Relaxed structures from a DFT study of interstitial H in amorphous In-Ga oxide (In:Ga = 2:1)

They can include metastable forms and reference structures, such as a clean host or a free molecule. Learned potentials proposed many of the starting structures, and made any amorphous part.

A periodic cell (Ga24HIn48O108, charge +1), relaxed in r2SCAN:
181
Lattice="13.2524 0 0 0 13.2524 0 0 0 13.2524" pbc="T T T"
O 9.823 6.752 0.046
Ga 4.324 7.273 0.141
O 13.138 0.917 0.174
O 6.598 10.998 0.184
O 10.467 2.27 0.559
Ga 12.249 2.682 0.637
O 11.985 4.625 0.585
Ga 0.546 5.249 0.612
Ga 10.168 4.986 0.723
O 4.845 8.975 0.744
O 11.794 11.328 0.741
In 4.072 0.192 0.798
O 1.757 3.895 0.911
O 9.397 9.585 0.865
O 1.158 10.056 0.932
O 3.269 11.585 1.044
O 7.322 6.881 1.201
O 8.41 12.795 1.286
Ga 12.453 12.905 1.309
O 4.445 5.997 1.446
O 2.749 1.646 1.474
In 3.714 3.885 1.58
O 7.55 2.561 1.949
In 9.179 7.776 1.865
In 9.913 11.321 1.885
In 0.581 8.28 1.954
In 9.341 1.269 2.111
O 0.844 6.23 2.104
Ga 1.757 11.339 2.099
In 6.63 11.485 2.229
O 12.873 2.488 2.375
O 9.633 5.362 2.428
Ga 5.965 6.578 2.41
O 5.391 13.219 2.396
O 2.824 8.231 2.523
O 11.069 13.227 2.52
H 3.032 7.288 2.639
O 11.387 7.806 2.609
O 0.568 12.71 2.603
In 1.394 1.534 3.104
O 4.632 3.084 3.223
O 8.238 10.694 3.238
In 6.216 1.64 3.453
O 5.657 7.991 3.524
Ga 4.175 9.202 3.462
In 8.242 4.284 3.578
O 6.346 5.237 3.617
O 5.26 10.684 3.615
O 2.647 10.842 3.589
O 10.027 2.689 3.725
O 0.219 9.459 3.703
O 10.91 10.784 3.775
Ga 11.863 2.919 3.882
In 1.08 5.139 3.95
O 8.877 7.658 3.893
Ga 11.679 9.127 3.882
O 8.702 0.34 4.095
In 10.773 6.236 4.075
O 12.246 4.691 4.207
O 3.317 5.617 4.241
In 4.089 12.349 4.24
Ga 4.813 4.508 4.432
In 12.074 12.547 4.362
O 2.685 0.634 4.461
O 1.61 3.19 4.456
O 12.515 1.382 4.81
O 7.442 2.78 4.801
O 5.685 0.25 4.911
In 7.245 8.311 4.911
In 9.017 11.599 4.92
O 0.841 6.914 5.013
Ga 8.992 1.838 5.126
O 9.389 5.142 5.218
O 3.493 8.862 5.239
In 1.561 10.223 5.269
O 11.318 7.984 5.369
In 2.999 2.234 5.787
In 2.776 6.959 5.798
O 0.153 11.732 5.764
O 4.614 3.552 5.953
O 10.701 12.248 6.069
O 8.889 9.813 6.191
O 3.19 11.508 6.181
O 6.985 6.574 6.265
O 6.342 9.446 6.335
Ga 8.666 5.894 6.691
In 13.06 7.596 6.731
Ga 10.219 8.713 6.75
O 8.077 12.315 6.731
In 6.162 0.162 6.846
In 12.82 1.478 6.849
O 9.796 1.748 6.763
In 4.424 9.918 6.844
O 1.365 8.963 6.985
O 4.182 1.094 7.26
O 1.572 1.481 7.393
O 12.202 3.355 7.442
O 1.457 5.781 7.399
O 4.025 6.623 7.418
Ga 7.447 10.603 7.351
Ga 9.833 13.225 7.448
O 9.284 7.407 7.631
O 11.789 9.217 7.635
In 12.411 11.527 7.6
Ga 5.832 6.477 7.704
O 5.653 11.575 7.687
In 2.73 12.855 7.705
O 6.924 1.757 7.831
O 11.988 6.184 7.824
In 5.18 2.978 7.934
Ga 13.209 4.829 7.943
O 11.745 0.274 8.095
O 9.219 4.837 8.131
O 6.205 4.772 8.306
In 10.33 3.045 8.409
O 3.236 3.8 8.39
O 1.15 11.584 8.605
Ga 2.885 5.679 8.667
O 3.879 9.662 8.845
In 1.726 9.529 9.037
O 9.131 0.014 9.138
O 6.12 7.587 9.135
O 7.458 10.176 9.13
O 11.064 11.086 9.152
In 1.858 2.605 9.341
In 10.499 6.156 9.348
O 0.624 4.286 9.576
O 2.254 7.534 9.617
Ga 11.504 9.385 9.62
In 7.643 4.548 9.712
In 8.035 8.271 9.701
In 5.398 11.092 9.721
O 3.559 12.65 9.672
In 7.47 1.15 9.773
O 8.772 2.812 9.817
O 10.194 8.16 9.994
O 5.538 2.411 10.08
O 3.924 5.754 10.235
O 13.213 9.025 10.194
O 0.856 1.062 10.279
O 11.047 4.032 10.315
In 4.363 7.862 10.337
O 8.514 6.286 10.489
In 10.52 12.485 10.523
O 6.28 12.805 10.6
In 1.643 12.384 10.683
O 12.115 6.357 10.805
In 4.481 0.838 11.001
O 11.008 1.164 11.065
O 3.007 2.718 11.133
Ga 12.768 4.541 11.068
In 4.618 4.094 11.171
In 1.021 7.389 11.323
O 4.895 9.843 11.356
O 1.791 10.454 11.449
O 12.772 12.259 11.38
Ga 12.736 0.96 11.517
O 6.666 4.479 11.598
In 9.803 2.72 11.741
O 11.035 9.729 11.747
O 7.867 8.879 11.838
O 9.097 11.762 11.855
O 8.048 1.501 11.992
O 13.085 2.919 12.113
O 0.895 5.469 12.101
O 5.702 7.294 12.11
In 11.222 7.665 12.136
O 2.807 0.261 12.246
Ga 9.258 10.024 12.339
In 7.629 6.232 12.446
O 2.896 7.866 12.38
In 12.996 10.376 12.471
In 7.386 12.787 12.584
Ga 6.185 9.325 12.66
In 1.871 2.176 12.812
O 5.642 0.849 12.879
O 8.848 4.274 12.92
In 3.175 9.973 12.947
O 13.081 8.143 13.033
In 6.841 2.812 13.16
O 4.838 3.469 13.199

A periodic cell (Ga24HIn48O108, charge +1), relaxed in HSE06:
181
Lattice="13.2524 0 0 0 13.2524 0 0 0 13.2524" pbc="T T T"
O 9.822 6.736 0.066
O 13.118 0.912 0.205
Ga 4.37 7.274 0.151
O 6.567 11.042 0.199
O 10.455 2.302 0.582
Ga 12.245 2.671 0.639
O 11.975 4.615 0.606
Ga 0.527 5.245 0.603
Ga 10.149 4.95 0.724
O 4.871 8.984 0.728
In 4.071 0.206 0.789
O 1.819 3.956 0.81
O 11.775 11.32 0.76
O 9.372 9.584 0.901
O 1.177 10.058 0.95
O 3.269 11.597 1.021
O 7.317 6.861 1.192
O 8.438 12.806 1.265
Ga 12.453 12.889 1.328
O 2.745 1.671 1.443
In 3.741 3.905 1.534
O 4.469 6.005 1.46
O 7.544 2.546 1.937
In 9.163 7.76 1.869
In 9.903 11.325 1.901
In 0.693 8.272 1.968
In 9.344 1.267 2.115
O 0.841 6.22 2.106
Ga 1.778 11.356 2.096
In 6.62 11.512 2.235
O 12.903 2.513 2.374
O 9.609 5.333 2.424
Ga 5.983 6.576 2.429
O 5.387 13.236 2.38
O 2.87 8.218 2.546
O 11.079 13.227 2.536
O 11.321 7.783 2.614
O 0.59 12.718 2.589
H 3.088 7.281 2.666
In 1.413 1.55 3.08
O 4.628 3.111 3.188
O 8.231 10.753 3.236
In 6.193 1.659 3.433
O 5.673 7.997 3.534
Ga 4.195 9.2 3.504
In 8.225 4.275 3.564
O 6.337 5.234 3.638
O 5.24 10.707 3.604
O 2.637 10.848 3.599
O 10.038 2.684 3.712
O 0.232 9.4 3.699
Ga 11.682 9.118 3.842
O 10.92 10.78 3.77
Ga 11.869 2.926 3.869
O 8.829 7.636 3.89
In 1.072 5.142 3.966
O 8.737 0.344 4.099
In 10.755 6.228 4.058
O 12.241 4.7 4.192
In 4.077 12.358 4.247
O 3.303 5.629 4.27
O 2.698 0.658 4.43
Ga 4.785 4.506 4.426
In 12.041 12.565 4.384
O 1.61 3.193 4.453
O 12.493 1.395 4.824
O 7.445 2.766 4.769
O 5.68 0.258 4.882
In 7.236 8.285 4.943
In 9.005 11.612 4.926
Ga 9.005 1.851 5.113
O 0.847 6.881 5.068
O 9.387 5.112 5.188
O 11.322 8.002 5.343
O 3.491 8.859 5.261
In 1.55 10.237 5.269
In 2.978 2.223 5.793
In 2.772 6.958 5.832
O 0.122 11.713 5.75
O 4.595 3.53 5.939
O 10.68 12.258 6.068
O 8.87 9.83 6.191
O 3.174 11.526 6.176
O 6.995 6.56 6.284
O 6.328 9.46 6.319
Ga 8.68 5.869 6.654
In 13.034 7.652 6.71
Ga 10.224 8.75 6.712
O 8.06 12.324 6.718
In 6.151 0.164 6.81
In 12.821 1.539 6.845
O 9.778 1.788 6.769
In 4.42 9.949 6.834
O 1.353 8.979 6.984
O 4.167 1.08 7.233
Ga 7.424 10.62 7.336
Ga 9.838 0.014 7.426
O 1.559 1.48 7.404
O 12.206 3.406 7.439
O 1.503 5.767 7.449
O 4.047 6.579 7.413
O 9.348 7.373 7.513
O 11.772 9.283 7.609
In 12.436 11.565 7.611
Ga 5.848 6.45 7.715
O 5.639 11.598 7.665
In 2.734 12.856 7.721
O 6.893 1.736 7.819
O 12.038 6.243 7.843
In 5.179 2.962 7.92
O 11.747 0.305 8.05
Ga 13.225 4.868 7.971
O 9.242 4.863 8.141
O 6.21 4.751 8.327
In 10.346 3.076 8.426
O 3.243 3.738 8.401
Ga 2.942 5.606 8.649
O 1.167 11.584 8.611
O 3.884 9.707 8.815
In 1.739 9.534 9.038
O 9.118 0.018 9.11
O 6.113 7.591 9.122
O 7.399 10.2 9.116
In 10.428 6.323 9.236
O 11.204 11.133 9.238
In 1.833 2.594 9.37
O 0.606 4.272 9.594
Ga 11.52 9.39 9.62
In 7.672 4.561 9.714
O 2.335 7.607 9.682
In 5.382 11.109 9.703
O 3.558 12.658 9.681
In 7.451 1.157 9.753
O 8.752 2.806 9.795
In 7.963 8.334 9.771
O 10.087 8.304 9.853
O 5.529 2.389 10.069
O 13.213 8.919 10.145
O 3.914 5.728 10.236
O 0.856 1.043 10.314
In 4.392 7.848 10.334
O 11.082 3.795 10.354
O 8.485 6.334 10.473
In 10.426 12.472 10.514
O 6.282 12.806 10.591
In 1.669 12.358 10.714
O 11.856 6.255 10.783
In 4.489 0.833 11.006
O 3.015 2.719 11.13
Ga 12.701 4.51 11.053
O 10.994 1.033 11.208
In 4.641 4.073 11.151
O 4.904 9.834 11.339
In 1.111 7.452 11.361
O 1.807 10.397 11.44
O 12.894 12.215 11.469
Ga 12.746 0.892 11.558
O 6.678 4.474 11.57
In 9.812 2.673 11.731
O 11.055 9.618 11.787
O 9.072 11.694 11.847
O 7.849 8.896 11.873
O 8.047 1.485 11.974
O 13.111 2.912 12.144
O 0.728 5.562 12.079
O 5.696 7.271 12.088
O 2.823 0.27 12.243
In 11.297 7.584 12.213
In 7.626 6.21 12.441
Ga 9.293 9.975 12.369
O 2.891 7.858 12.482
In 12.993 10.364 12.523
In 7.391 12.784 12.58
Ga 6.184 9.374 12.665
In 1.868 2.186 12.79
O 5.644 0.846 12.871
O 8.84 4.258 12.898
In 3.188 9.969 12.948
O 13.125 8.153 13.05
In 6.865 2.804 13.146
O 4.887 3.489 13.181

A periodic cell (Ga24In48O108), relaxed in r2SCAN:
180
Lattice="13.2524 0 0 0 13.2524 0 0 0 13.2524" pbc="T T T"
O 9.824 6.752 0.044
O 13.147 0.924 0.164
O 6.657 10.93 0.155
O 10.479 2.212 0.538
Ga 12.243 2.683 0.632
O 11.971 4.614 0.572
Ga 0.528 5.249 0.611
Ga 10.157 5.001 0.716
O 11.753 11.379 0.708
In 4.081 0.236 0.803
Ga 3.801 7.526 0.825
O 4.851 9.074 0.789
O 9.451 9.575 0.849
O 1.767 3.915 0.902
O 1.117 10.143 0.899
O 3.276 11.627 1.03
O 7.377 6.845 1.228
O 8.407 12.787 1.274
Ga 12.437 12.93 1.306
O 4.498 5.939 1.422
O 2.731 1.653 1.482
In 3.721 3.899 1.595
O 7.558 2.545 1.947
In 9.192 7.786 1.879
In 0.728 8.308 1.932
In 9.904 11.321 1.876
In 9.339 1.255 2.103
O 0.797 6.234 2.101
Ga 1.76 11.38 2.073
In 6.597 11.419 2.191
O 2.872 8.264 2.304
O 12.873 2.493 2.368
O 9.652 5.324 2.436
Ga 5.994 6.533 2.385
O 5.403 13.196 2.387
O 11.065 13.232 2.534
O 11.321 7.777 2.615
O 0.553 12.732 2.598
In 1.385 1.531 3.119
O 4.655 3.062 3.217
O 8.233 10.687 3.216
Ga 4.136 9.167 3.375
In 6.233 1.611 3.452
O 5.636 7.957 3.482
In 8.255 4.266 3.579
O 6.367 5.22 3.631
O 5.233 10.649 3.595
O 2.614 10.877 3.575
O 10.037 2.672 3.724
O 0.236 9.414 3.685
O 10.924 10.763 3.754
Ga 11.87 2.919 3.882
In 1.099 5.142 3.931
O 8.845 7.629 3.909
Ga 11.693 9.099 3.851
O 8.694 0.331 4.086
In 10.774 6.221 4.081
O 12.258 4.685 4.214
In 4.09 12.335 4.222
O 3.32 5.543 4.292
Ga 4.839 4.477 4.44
In 12.075 12.537 4.352
O 2.7 0.637 4.456
O 1.601 3.184 4.464
O 12.525 1.378 4.806
O 7.453 2.761 4.8
O 5.687 0.226 4.905
In 7.196 8.259 4.893
In 9.016 11.583 4.903
O 0.855 6.892 5.03
Ga 9.004 1.822 5.122
O 9.392 5.122 5.225
O 3.471 8.854 5.173
In 1.562 10.209 5.253
O 11.333 7.974 5.359
O 0.152 11.71 5.745
In 3.006 2.233 5.789
In 2.798 6.949 5.776
O 4.66 3.499 5.95
O 10.701 12.246 6.043
O 8.899 9.822 6.194
O 3.19 11.508 6.151
O 6.967 6.551 6.281
O 6.343 9.428 6.313
Ga 8.66 5.885 6.69
In 13.075 7.592 6.743
Ga 10.221 8.701 6.73
O 8.089 12.319 6.717
In 6.168 0.166 6.84
In 12.824 1.476 6.847
O 9.807 1.743 6.76
In 4.423 9.918 6.793
O 1.382 8.963 6.987
O 4.186 1.085 7.265
Ga 7.45 10.596 7.329
O 1.575 1.472 7.384
O 4.025 6.613 7.411
Ga 9.838 13.213 7.432
O 12.21 3.353 7.45
O 1.441 5.837 7.461
O 9.286 7.397 7.611
O 11.792 9.212 7.616
In 12.423 11.506 7.585
Ga 5.827 6.481 7.736
O 5.672 11.572 7.651
In 2.738 12.839 7.691
O 6.924 1.753 7.84
O 11.974 6.179 7.82
In 5.175 2.972 7.952
Ga 13.205 4.838 7.961
O 11.752 0.252 8.076
O 9.208 4.827 8.131
O 3.215 3.804 8.343
O 6.194 4.767 8.328
In 10.329 3.044 8.412
O 1.152 11.583 8.587
Ga 2.902 5.69 8.679
O 3.881 9.731 8.781
In 1.778 9.524 9.044
O 9.143 0.007 9.126
O 7.449 10.164 9.106
O 11.084 11.075 9.143
O 6.102 7.583 9.166
In 1.86 2.611 9.329
In 10.486 6.158 9.349
O 0.62 4.283 9.586
Ga 11.521 9.37 9.608
In 7.637 4.539 9.728
O 2.356 7.568 9.72
In 8.023 8.27 9.728
In 5.402 11.049 9.688
O 3.549 12.655 9.662
In 7.476 1.129 9.773
O 8.766 2.803 9.817
O 10.192 8.164 9.975
O 5.532 2.397 10.092
O 13.238 8.979 10.137
O 3.937 5.691 10.246
O 0.845 1.073 10.258
O 11.044 4.029 10.308
O 8.52 6.271 10.49
In 4.422 7.749 10.544
In 10.551 12.491 10.501
O 6.282 12.773 10.575
In 1.629 12.399 10.651
O 12.091 6.356 10.813
In 4.487 0.807 10.992
O 11.021 1.184 11.021
O 2.993 2.72 11.126
Ga 12.76 4.555 11.07
In 4.617 4.063 11.23
In 1.038 7.431 11.364
O 4.875 9.846 11.363
O 1.78 10.467 11.412
O 12.769 12.277 11.365
Ga 12.739 0.981 11.51
O 6.659 4.462 11.625
In 9.804 2.71 11.737
O 11.067 9.733 11.719
O 7.928 8.915 11.808
O 9.141 11.784 11.85
O 8.053 1.477 11.983
O 13.089 2.93 12.111
O 0.881 5.493 12.104
O 5.813 7.383 12.132
In 11.223 7.674 12.147
O 2.806 0.268 12.239
Ga 9.287 10.043 12.329
In 7.596 6.249 12.447
O 2.841 7.911 12.537
In 12.986 10.406 12.482
In 7.394 12.746 12.569
Ga 6.181 9.217 12.663
In 1.874 2.185 12.816
O 5.66 0.803 12.861
O 8.855 4.25 12.921
In 3.224 10.073 12.875
O 13.079 8.169 13.044
In 6.857 2.786 13.161
O 4.827 3.367 13.226

A periodic cell (Ga24In48O108), relaxed in HSE06:
180
Lattice="13.2524 0 0 0 13.2524 0 0 0 13.2524" pbc="T T T"
O 9.833 6.739 0.061
O 13.126 0.921 0.194
O 6.628 10.958 0.171
O 10.465 2.258 0.567
Ga 12.242 2.678 0.636
O 11.967 4.612 0.593
Ga 0.517 5.255 0.596
Ga 10.143 4.97 0.714
O 11.727 11.38 0.725
In 4.07 0.238 0.791
O 1.828 3.976 0.8
O 4.864 9.081 0.783
Ga 3.832 7.536 0.872
O 9.432 9.577 0.887
O 1.099 10.134 0.942
O 3.256 11.633 1.002
O 7.381 6.822 1.22
O 8.433 12.8 1.255
Ga 12.436 12.919 1.327
O 4.52 5.947 1.447
O 2.73 1.68 1.45
In 3.747 3.911 1.544
O 7.549 2.529 1.933
In 9.183 7.771 1.877
In 9.89 11.329 1.894
In 0.793 8.3 1.962
In 9.343 1.254 2.107
O 0.812 6.227 2.099
Ga 1.768 11.386 2.076
In 6.584 11.438 2.197
O 2.908 8.269 2.343
O 12.903 2.517 2.367
O 9.634 5.301 2.431
Ga 6.021 6.527 2.404
O 5.39 13.207 2.37
O 11.287 7.764 2.621
O 0.57 12.743 2.59
O 11.074 13.237 2.55
In 1.406 1.546 3.095
O 4.654 3.092 3.181
O 8.223 10.746 3.221
In 6.208 1.629 3.429
Ga 4.159 9.163 3.417
O 5.66 7.962 3.488
In 8.244 4.253 3.564
O 5.216 10.669 3.589
O 2.604 10.893 3.587
O 10.047 2.671 3.715
O 6.363 5.214 3.652
O 0.245 9.364 3.706
Ga 11.694 9.098 3.829
O 10.932 10.765 3.751
Ga 11.877 2.926 3.87
In 1.097 5.144 3.947
O 8.815 7.621 3.899
O 8.733 0.333 4.092
In 10.763 6.214 4.063
O 12.256 4.695 4.196
In 4.078 12.348 4.222
O 3.306 5.554 4.329
O 2.718 0.666 4.423
Ga 4.812 4.477 4.435
In 12.048 12.557 4.373
O 1.604 3.185 4.461
O 12.505 1.393 4.82
O 7.457 2.744 4.767
O 5.691 0.229 4.872
In 7.196 8.239 4.918
In 9.009 11.598 4.912
Ga 9.018 1.832 5.112
O 0.86 6.855 5.085
O 9.391 5.098 5.192
O 3.477 8.854 5.197
O 11.333 7.985 5.337
In 1.555 10.228 5.256
O 0.127 11.702 5.737
In 2.988 2.221 5.799
In 2.793 6.957 5.808
O 4.646 3.476 5.935
O 10.688 12.257 6.046
O 3.178 11.534 6.142
O 8.891 9.84 6.199
O 6.98 6.541 6.297
O 6.34 9.442 6.296
Ga 8.673 5.858 6.651
In 13.05 7.641 6.722
Ga 10.229 8.733 6.7
O 8.083 12.328 6.711
In 6.165 0.164 6.8
In 12.825 1.529 6.844
O 9.788 1.776 6.77
In 4.432 9.961 6.769
O 1.375 8.969 6.977
O 4.178 1.064 7.235
Ga 7.438 10.611 7.321
O 1.565 1.464 7.395
O 12.213 3.396 7.445
O 4.049 6.558 7.401
Ga 9.843 13.247 7.421
O 1.491 5.811 7.511
O 9.349 7.358 7.497
O 11.784 9.268 7.588
In 12.443 11.544 7.594
O 5.673 11.594 7.631
Ga 5.844 6.457 7.744
In 2.747 12.833 7.71
O 6.905 1.724 7.83
O 12.022 6.228 7.834
In 5.187 2.944 7.932
O 11.757 0.284 8.039
Ga 13.221 4.868 7.986
O 9.227 4.846 8.136
O 3.228 3.717 8.345
O 6.193 4.745 8.35
In 10.343 3.069 8.428
Ga 2.97 5.578 8.635
O 1.162 11.584 8.596
O 3.865 9.818 8.729
In 1.786 9.529 9.03
O 9.145 0.005 9.115
O 7.392 10.178 9.096
In 10.416 6.309 9.239
O 6.089 7.584 9.158
O 11.202 11.11 9.208
In 1.833 2.588 9.355
O 0.6 4.256 9.6
Ga 11.538 9.371 9.605
In 7.663 4.549 9.729
In 5.385 11.064 9.671
O 3.538 12.669 9.677
In 7.468 1.123 9.756
O 8.745 2.796 9.797
O 2.442 7.678 9.804
In 7.956 8.325 9.795
O 10.094 8.296 9.832
O 5.525 2.371 10.079
O 13.24 8.877 10.082
O 3.904 5.662 10.242
O 0.838 1.053 10.295
O 11.072 3.814 10.344
O 8.493 6.312 10.47
In 10.495 12.47 10.507
In 4.449 7.717 10.551
O 6.283 12.772 10.566
In 1.636 12.375 10.68
O 11.845 6.258 10.784
In 4.495 0.799 10.998
O 2.997 2.72 11.117
Ga 12.696 4.528 11.053
O 11.001 1.072 11.158
In 4.637 4.035 11.196
O 4.878 9.845 11.35
In 1.125 7.5 11.401
O 1.771 10.433 11.436
O 12.838 12.238 11.431
Ga 12.741 0.927 11.553
O 6.664 4.466 11.595
In 9.806 2.673 11.729
O 7.919 8.931 11.845
O 11.087 9.63 11.752
O 9.125 11.725 11.845
O 8.046 1.463 11.97
O 13.111 2.926 12.141
O 0.725 5.587 12.076
O 5.831 7.391 12.117
O 2.813 0.281 12.236
In 11.299 7.597 12.212
In 7.593 6.233 12.441
Ga 9.324 10 12.359
In 12.975 10.401 12.539
O 2.846 7.91 12.619
In 7.398 12.735 12.566
Ga 6.176 9.238 12.664
In 1.871 2.197 12.792
O 5.656 0.791 12.856
O 8.846 4.242 12.897
In 3.241 10.066 12.868
In 6.874 2.776 13.146
O 13.118 8.174 13.053
O 4.871 3.387 13.199

A periodic cell (Ga24HIn48O108, charge +1), relaxed in r2SCAN:
181
Lattice="13.2524 0 0 0 13.2524 0 0 0 13.2524" pbc="T T T"
O 9.821 6.749 0.042
O 6.65 10.93 0.142
O 13.152 0.929 0.167
O 10.489 2.191 0.524
Ga 12.245 2.686 0.647
O 11.981 4.613 0.581
Ga 0.541 5.245 0.624
Ga 10.167 5.003 0.72
O 11.748 11.392 0.692
In 4.084 0.225 0.823
Ga 3.794 7.528 0.838
O 4.863 9.061 0.763
O 9.441 9.574 0.819
O 1.762 3.899 0.948
O 1.111 10.144 0.912
O 3.273 11.622 1.056
O 7.37 6.85 1.221
O 8.429 12.785 1.241
Ga 12.433 12.94 1.308
O 4.501 5.94 1.417
O 2.735 1.638 1.503
In 3.727 3.897 1.621
O 7.554 2.531 1.949
In 9.19 7.791 1.867
In 0.715 8.308 1.947
In 9.906 11.318 1.853
In 9.34 1.254 2.095
O 0.808 6.238 2.107
Ga 1.751 11.376 2.094
In 6.576 11.385 2.182
O 2.873 8.282 2.308
O 12.862 2.476 2.383
O 9.654 5.314 2.438
Ga 5.995 6.533 2.387
O 5.412 13.176 2.404
O 11.06 13.23 2.538
O 11.326 7.783 2.609
O 0.54 12.727 2.609
In 1.383 1.526 3.131
O 4.664 3.044 3.236
O 8.234 10.68 3.18
Ga 4.132 9.153 3.406
In 6.251 1.588 3.471
O 5.635 7.952 3.493
In 8.258 4.268 3.592
O 6.37 5.218 3.629
O 5.231 10.635 3.615
O 2.607 10.879 3.599
O 10.03 2.669 3.735
O 0.227 9.421 3.702
O 10.925 10.771 3.743
Ga 11.862 2.915 3.895
In 1.096 5.133 3.928
O 8.843 7.607 3.887
Ga 11.682 9.101 3.853
O 8.666 0.341 4.066
In 10.772 6.217 4.072
O 12.257 4.682 4.215
In 4.087 12.329 4.228
O 3.331 5.53 4.291
In 12.088 12.536 4.348
Ga 4.855 4.467 4.448
O 2.679 0.618 4.484
O 1.608 3.18 4.465
O 12.509 1.373 4.823
O 7.446 2.766 4.811
In 9.029 11.596 4.849
O 5.663 0.225 4.938
In 7.209 8.244 4.89
O 0.857 6.886 5.028
Ga 8.992 1.818 5.125
O 9.397 5.128 5.238
O 3.457 8.839 5.198
In 1.554 10.209 5.267
O 11.315 7.971 5.358
In 3.015 2.232 5.781
In 2.8 6.916 5.781
O 0.16 11.735 5.768
O 4.659 3.503 5.969
O 10.69 12.23 6.048
O 8.876 9.79 6.088
O 3.22 11.498 6.184
O 6.973 6.546 6.28
O 6.328 9.387 6.341
O 8.056 12.316 6.648
Ga 8.664 5.883 6.707
In 13.054 7.587 6.722
Ga 10.191 8.698 6.722
O 9.779 1.726 6.775
In 4.41 9.88 6.823
In 6.115 0.13 6.879
In 12.799 1.462 6.862
O 1.336 8.977 6.994
Ga 7.453 10.6 7.211
O 4.158 1.071 7.291
O 1.553 1.494 7.383
O 12.215 3.353 7.45
O 4.038 6.658 7.432
Ga 9.812 13.198 7.431
O 1.461 5.832 7.453
O 9.255 7.415 7.638
O 11.759 9.204 7.618
In 12.385 11.491 7.58
Ga 5.844 6.518 7.744
In 2.643 12.861 7.652
O 11.982 6.174 7.828
O 5.753 11.492 7.769
O 6.899 1.723 7.855
In 5.179 2.988 7.963
Ga 13.222 4.838 7.955
O 11.709 0.245 8.098
O 9.213 4.823 8.145
In 10.345 3.047 8.405
O 3.232 3.824 8.375
O 6.198 4.804 8.352
O 1.114 11.595 8.598
Ga 2.912 5.715 8.691
O 3.799 9.754 8.794
In 1.711 9.512 9.043
O 7.956 10.173 8.958
O 6.131 7.745 9.095
O 9.068 13.098 9.116
O 11.058 11.055 9.152
In 1.868 2.622 9.333
In 10.527 6.103 9.385
H 8.428 10.92 9.365
O 0.627 4.289 9.587
Ga 11.511 9.351 9.612
In 7.64 4.486 9.737
O 2.345 7.56 9.722
In 8.082 8.169 9.736
In 5.065 11.208 9.745
O 3.495 12.725 9.653
In 7.472 1.1 9.778
O 8.787 2.757 9.799
O 10.23 8.101 10.016
O 5.543 2.427 10.101
O 3.99 5.728 10.233
O 13.224 8.979 10.161
O 0.838 1.089 10.253
O 11.051 4.044 10.309
O 8.527 6.213 10.512
In 4.425 7.785 10.53
In 10.605 12.515 10.497
O 6.229 12.77 10.58
In 1.588 12.416 10.663
O 12.14 6.35 10.846
In 4.466 0.884 11.03
O 11.026 1.22 10.972
O 2.996 2.73 11.141
Ga 12.786 4.552 11.084
In 4.611 4.097 11.247
In 1.039 7.408 11.378
O 4.843 9.866 11.354
O 1.772 10.493 11.427
O 12.741 12.302 11.37
Ga 12.736 1.023 11.514
O 6.663 4.437 11.642
In 9.796 2.706 11.744
O 7.92 8.988 11.72
O 11.071 9.737 11.713
O 9.106 11.775 11.751
O 8.041 1.47 11.969
O 13.094 2.934 12.119
O 0.929 5.467 12.121
O 5.861 7.402 12.071
O 2.804 0.271 12.249
In 11.231 7.674 12.159
Ga 9.296 10.057 12.306
In 7.592 6.207 12.466
O 2.843 7.912 12.54
In 12.985 10.405 12.485
Ga 6.185 9.228 12.63
In 7.393 12.742 12.569
In 1.881 2.189 12.845
O 5.659 0.807 12.878
O 8.866 4.241 12.93
In 3.199 10.064 12.907
O 13.085 8.169 13.052
In 6.84 2.767 13.176
O 4.809 3.366 13.232
